Monoclinic KNaZnS2 from first principles

KNaZnS2 was modelled from CsNaZnS2 (C2/c; itself a constructed crystal) by replacing Cs by K.

How was it computed?
Structure relaxed by r2SCAN in a DFT program. Relaxed separately: the hybrid HSE06, PBEsol and the machine-learned potential SevenNet-0.

Computing times, on virtual CPUs of a shared Intel Xeon server
Method | k-points | One run
r2SCAN | 5×5×5 | 1.9 min on 1 CPU
PBEsol | 5×5×5 | 77 s on 1 CPU
DSH | 3×3×3 | 2.2 min on 1 CPU
HSE06 | 3×3×3 | 76 s on 1 CPU
SevenNet-0 | n/a | under 1 s on 1 CPU
One run is the wall time to compute the 10-atom cell from scratch, at fixed geometry with those k-points, plus any analysis of its bands, orbitals and charges, which differs between methods. One run of DSH leaves out the run for its permittivity. Semilocal runs correct the energies, forces and stresses of HSE06 for a coarse k-mesh, and a single run's time leaves them out.

The formation energy's elemental references include the S8 molecule. The HSE06 k-mesh is coarse, which can put its gap about 0.05 eV off.

Where are the atoms?
data_KNaZnS2
_symmetry_space_group_name_H-M 'C2/c'
_symmetry_Int_Tables_number 15
_cell_length_a 8.348
_cell_length_b 11.294
_cell_length_c 6.442
_cell_angle_alpha 90
_cell_angle_beta 126.22
_cell_angle_gamma 90
loop_
_atom_site_label
_atom_site_fract_x
_atom_site_fract_y
_atom_site_fract_z
Na1 0 0.2354 0.25
S1 0.312 0.1067 0.3553
Zn1 0 0.5056 0.25
K1 0 0.1194 0.75

What is known of its stability?
At 0 K, r2SCAN finds no imaginary vibration at the zone centre, though PBEsol finds almost no stiffness against one strain.

What does the calculation predict?
Property | r2SCAN | HSE06 | PBEsol | SevenNet-0
Band gap (eV) | 2.94 | 3.42 | 2.33 | n/a
Formation energy (eV/atom) | −1.216 | −1.138 | −1.024 | −1.025
Volume per atom (Å³) | 24.50 | 24.93 | 24.21 | 25.37
Mean static permittivity | 10.7 | n/a | 11.4 | n/a
Bulk modulus (GPa) | n/a | 29 | n/a | n/a
Harmonic-mean electron mass (m_e) | 0.294 | 0.290 | 0.270 | n/a

In r2SCAN the gap is direct; the valence edge is mainly S p. The hybrid DSH in a DFT program disagrees on the band gap, giving 4.56 eV.